Relaxed surfaces of Ag6Ga7O14 (R-3)

Miller indices refer to the conventional cell with roughly a = 7.9 Å, c = 18.5 Å. A slab's termination, or an adsorbate's site, needn't be the most stable one. Unless it was free, the lattice is the bulk crystal's, which may come from another functional.

A (02-21) slab (24 Ag, 28 Ga and 56 O atoms), relaxed in r2SCAN:
108
Lattice="7.8705 0 0 -3.9352 12.5028 0 0 0 27.6121" pbc="T T F"
O 3.304 4.137 7.259
O 0.272 2.234 7.42
Ga 1.815 3.096 7.601
Ag 3.468 6.211 7.616
O -1.233 10.231 7.597
O 3.584 8.294 7.827
Ga -2.738 9.239 7.999
Ag -1.13 12.311 8.068
O 6.128 4.049 8.247
O 2.992 1.87 8.488
Ga 4.489 3.206 8.495
Ag -1.689 6.022 8.63
O 1.601 10.206 8.658
Ga -0.031 9.337 8.849
O -1.575 8.055 8.925
Ag 1.666 12.228 9.012
Ga -0.518 2.781 9.067
O 5.687 1.767 9.332
O 1.189 3.884 9.274
Ag 1.186 5.92 9.515
Ga 2.787 8.954 9.591
O 4.47 10.057 9.584
O 1.096 7.958 9.754
Ag -3.36 12.085 9.959
O 3.934 3.675 10.236
Ga 2.315 2.629 10.339
O 0.621 1.595 10.354
O -0.655 9.824 10.604
O 3.894 7.767 10.733
Ga -2.314 8.697 10.727
Ag -0.575 11.844 11.023
O -1.077 3.445 11.066
Ga 5.105 2.46 11.182
O 3.423 1.356 11.371
Ag -1.132 5.468 11.408
O 2.201 9.633 11.49
O -1.144 7.505 11.743
Ga 0.531 8.619 11.658
Ag 2.222 11.648 11.89
O 1.72 3.248 12.114
Ga 0.023 2.227 12.153
O 6.21 1.18 12.255
Ag 1.72 5.294 12.357
Ga 3.354 8.354 12.508
O -2.831 9.435 12.486
O 1.675 7.327 12.654
Ag -2.796 11.464 12.885
O 4.533 3.09 12.997
Ga 2.86 1.977 13.169
O 1.137 0.992 13.267
Ag 4.508 5.125 13.3
O -0.03 9.23 13.407
O 4.49 7.158 13.644
Ga -1.676 8.228 13.557
O -0.555 2.868 13.968
Ga 5.611 1.797 14.055
O 3.965 0.795 14.205
Ag -0.573 4.901 14.312
O 2.798 9.034 14.345
Ga 1.075 8.048 14.443
O -0.598 6.935 14.615
Ag 2.796 11.064 14.727
O 2.26 2.699 14.958
O 6.766 0.59 15.126
Ga 0.581 1.672 15.104
Ag 2.216 4.731 15.255
O -2.275 8.846 15.358
O 2.216 6.778 15.498
Ga 3.912 7.799 15.459
Ag -2.222 10.88 15.722
O 5.08 2.521 15.869
Ga 3.404 1.406 15.954
O 1.735 0.393 16.122
Ag 5.068 4.557 16.204
O 0.512 8.67 16.241
Ga -1.169 7.565 16.43
O 5.013 6.58 16.546
Ag 0.575 10.684 16.589
Ga 6.249 1.328 16.885
O 0.041 2.258 16.879
O 4.59 0.201 17.008
Ga 1.62 7.397 17.274
O 3.314 8.43 17.258
O 0.001 6.351 17.376
Ag 3.36 10.443 17.653
O 2.84 2.068 17.858
Ga 1.148 1.072 18.021
O 3.4 12.471 18.028
Ag 2.749 4.106 18.097
O 2.746 6.141 18.339
O -1.752 8.258 18.281
Ga 4.454 7.245 18.545
Ag -1.666 10.301 18.6
O 5.511 1.97 18.687
Ga 3.967 0.689 18.763
Ag 5.624 4.004 18.982
O -1.601 12.322 18.954
Ga -0.554 6.819 19.117
O 0.943 8.155 19.124
O 5.678 5.976 19.365
Ag 1.13 10.217 19.545
Ga 6.674 0.786 19.613
O 0.352 1.731 19.785
Ag 0.467 3.814 19.996
Ga 2.121 6.929 20.011
O 1.233 12.298 20.016
O 3.664 7.791 20.192
O 0.631 5.888 20.353

A (11-20) slab (18 Ag, 21 Ga and 42 O atoms), relaxed in r2SCAN with the first 34 atoms held:
81
Lattice="7.6444 0 0 -0.4588 10.9623 0 0 0 26.7922" pbc="T T F"
Ga 3.822 0 11.135
O 1.916 4.242 11.135
O 5.269 6.72 11.135
Ga 2.102 2.4 11.677
O 0.218 6.594 11.699
Ag 1.881 7.812 11.705
O 3.524 9.069 11.722
O 2.238 0.467 12.243
Ga 0.404 4.697 12.242
O 6.107 8.969 12.276
Ag 0.115 10.202 12.281
O 4.802 0.35 12.83
O 0.498 2.779 12.84
Ga 6.224 7.02 12.784
Ag 6.484 1.554 12.851
O 3.095 2.702 13.366
Ag 4.753 3.927 13.355
O 6.435 5.131 13.376
Ga 4.554 9.423 13.422
Ag 3.019 6.241 13.925
O 4.671 7.475 13.93
Ga 3.189 0.784 13.963
O 1.355 5.014 13.962
Ga 1.491 3.081 14.529
O 7.254 7.375 14.484
Ag 1.253 8.631 14.501
O 2.916 9.849 14.506
O 1.676 1.239 15.07
Ga -0.229 5.481 15.07
O 5.509 9.723 15.07
O 4.27 1.113 15.634
Ag 5.933 2.331 15.64
Ga 5.694 7.881 15.612
O -0.069 3.588 15.657
O 5.087 9.435 7.06
O 4.124 1.074 7.696
Ga 5.399 7.899 7.938
Ag 5.705 2.509 7.977
O 5.646 6.101 8.192
O 2.497 3.47 8.293
Ag 4.056 4.812 8.258
Ga 4.01 10.284 8.311
Ga 2.795 1.681 8.879
O 0.706 5.784 8.879
Ag 2.313 7.01 9.015
O 3.891 8.308 9.064
O 6.634 8.204 9.401
Ag 0.672 9.43 9.43
O 2.342 10.677 9.386
Ga 1.121 4.057 9.467
O 1.085 2.045 9.827
Ga 6.753 6.243 9.898
Ag 7.071 0.819 9.953
O 4.949 10.527 10.014
O 6.982 4.356 10.473
O 3.677 1.92 10.596
Ag 5.307 3.206 10.614
Ga 5.064 8.561 10.64
O 5.815 5.925 16.141
Ga 4.006 10.173 16.137
Ag 4.148 4.705 16.248
O 2.489 3.508 16.338
Ga 2.644 1.56 16.827
Ag 2.392 7.031 16.791
O 4.064 8.244 16.765
O 0.739 5.794 16.882
Ag 0.695 9.39 17.237
Ga 0.778 3.813 17.349
O 6.716 8.157 17.307
O 2.382 10.587 17.294
Ag 7.163 0.764 17.71
O 5.123 10.458 17.744
O 1.084 2.022 17.859
Ga 6.665 6.15 17.891
O 7.004 4.354 18.447
O 3.808 1.724 18.511
Ag 5.423 3.016 18.489
Ga 4.963 8.464 18.503
Ga 3.579 10.901 18.814
O 5.44 6.8 19.062
O 3.829 9.358 19.678

A (11-23) slab (24 Ag, 28 Ga and 56 O atoms, net moment 0.4 μB), relaxed in r2SCAN:
108
Lattice="7.6444 0 0 -3.5928 13.0161 0 0 0 27.9487" pbc="T T F"
O -2.828 11.07 7.156
O 4.182 8.23 7.725
O -0.923 8.096 7.937
Ga -2.156 9.566 7.875
Ag -0.012 1.413 8.06
O 3.829 5.493 8.114
Ga 5.287 6.748 8.199
Ag 3.308 11.677 8.324
O -1.324 5.117 8.435
O 3.328 2.675 8.56
Ga 4.768 3.947 8.66
Ag 2.596 8.894 8.747
O 5.794 2.223 8.882
Ga 4.193 1.097 9.15
Ag 2.156 6.067 9.14
O -0.835 12.88 9.056
O 1.629 12.378 9.351
Ag 1.645 3.214 9.616
O -1.5 10.072 9.59
Ga -0.047 11.27 9.645
O 1.026 9.592 9.832
Ga -0.533 8.356 9.864
O 5.581 7.09 10.112
Ag 1.099 0.237 10.219
Ga -1.013 5.403 10.341
O 0.518 6.671 10.269
O 5.031 4.173 10.574
O -0.014 3.739 10.746
Ga 6.055 2.527 10.935
O 4.488 1.306 11.041
Ag 3.901 7.633 11.156
O 7.062 0.824 11.272
Ga 1.921 12.632 11.374
O 0.255 11.502 11.514
Ag 3.35 4.701 11.642
Ga 1.298 9.816 11.842
O 2.829 10.997 11.776
O -0.301 8.612 11.871
Ag 2.832 1.869 12.157
O -0.875 5.704 12.33
Ga 0.672 6.929 12.266
O 2.237 8.138 12.25
Ag -1.402 12.009 12.625
O 1.661 5.244 12.685
O 6.225 2.816 12.835
Ga 0.073 4.023 12.779
Ag -1.981 9.141 12.966
O 1.142 2.374 13.213
Ga 7.159 1.203 13.295
O 2.021 12.991 13.359
Ag 5.077 6.204 13.455
Ga 3.022 11.295 13.691
O -3.066 12.537 13.7
O 1.415 10.087 13.836
O 4.013 9.64 14.112
O 0.849 7.19 14.249
Ga 2.406 8.431 14.257
Ag 3.944 0.506 14.494
O 3.407 6.736 14.59
O 0.234 4.337 14.736
Ga 1.862 5.508 14.654
Ag -0.235 10.585 14.982
O 2.796 3.894 15.114
Ga 1.303 2.687 15.17
O -0.284 1.466 15.264
Ag -0.814 7.718 15.324
O 2.251 1.006 15.618
O 3.191 11.588 15.699
Ga -2.889 12.797 15.682
Ag 6.189 4.841 15.792
Ga 4.13 9.91 16.107
O -1.915 11.115 16.077
O 2.599 8.729 16.173
Ag 5.671 2.009 16.307
O 5.172 8.224 16.434
Ga 3.507 7.095 16.575
O 1.959 5.886 16.677
Ag 1.527 12.094 16.792
O 4.532 5.404 16.908
Ga 2.965 4.183 17.013
O 1.39 2.971 17.202
O 3.99 2.538 17.375
Ga 2.389 1.307 17.608
O 0.858 0.039 17.679
Ag 0.277 6.473 17.73
O -0.153 12.636 17.837
O 4.402 10.135 18.117
Ga -1.683 11.371 18.084
Ag -0.269 3.497 18.332
Ga -2.169 8.456 18.304
O -0.717 9.655 18.359
O 3.799 7.348 18.598
Ag 6.865 0.644 18.809
Ga 4.828 5.614 18.799
O -1.381 6.846 18.893
O 3.227 4.487 19.067
Ag 2.832 10.833 19.201
Ga 4.253 2.764 19.289
O 5.693 4.035 19.389
O 2.701 1.593 19.513
Ag 2.12 8.05 19.624
Ga 0.14 12.979 19.749
O 5.192 1.217 19.834
Ag 1.388 5.297 19.889
O -1.294 11.63 20.011
Ga -0.061 10.16 20.074
O 1.246 11.496 20.224
O 0.611 8.657 20.792

A (01-12) slab (12 Ag, 14 Ga and 28 O atoms, net moment 0.8 μB), relaxed in r2SCAN with the first 21 atoms held:
54
Lattice="7.6444 0 0 0 7.8705 0 0 0 25.479" pbc="T T F"
Ga 2.56 3.393 10.748
Ag 6.392 7.301 10.817
O 1.537 5.076 11.154
O 4.12 4.522 11.255
Ag 6.943 2.219 11.594
Ga 3.09 6.222 11.609
O 2.135 0 11.909
O 4.728 7.306 12.035
Ga 3.648 1.107 12.363
Ag 7.53 5.081 12.388
O 2.697 2.827 12.681
O 5.261 2.241 12.798
Ga 4.281 3.935 13.148
O 3.301 5.63 13.498
O 5.865 5.043 13.615
Ag 1.032 2.789 13.908
Ga 4.914 6.763 13.932
O 3.834 0.564 14.261
O 6.427 0 14.387
Ga 5.472 1.649 14.687
Ag 1.619 5.651 14.702
O 6.329 7.075 7.213
Ga 7.566 0.3 7.908
O 6.801 1.99 8.031
O 1.597 1.147 8.089
Ag 4.72 6.875 8.427
Ga 0.746 2.87 8.59
O 7.489 4.559 8.786
O 2.326 3.95 8.872
Ag 5.142 1.865 9.179
Ga 1.349 5.556 9.323
O 2.95 6.725 9.568
O 0.405 7.251 9.564
Ag 5.772 4.582 9.931
Ga 1.981 0.547 9.985
O 3.531 1.708 10.423
O 0.975 2.232 10.432
O 7.009 2.797 15.125
O 4.484 3.351 15.078
Ag 2.096 0.488 15.435
Ga 6.01 4.478 15.618
O 7.6 5.64 15.965
O 5.05 6.166 15.965
Ga 6.666 7.345 16.152
Ag 2.841 3.227 16.295
O 0.481 0.492 16.74
O 5.646 1.091 16.735
Ga 7.278 2.182 16.954
Ag 3.292 6.022 17.151
O 1.233 3.043 17.524
O 6.441 3.888 17.484
Ag 3.666 0.903 17.644
Ga 0.487 4.763 17.649
O 1.681 5.856 18.38
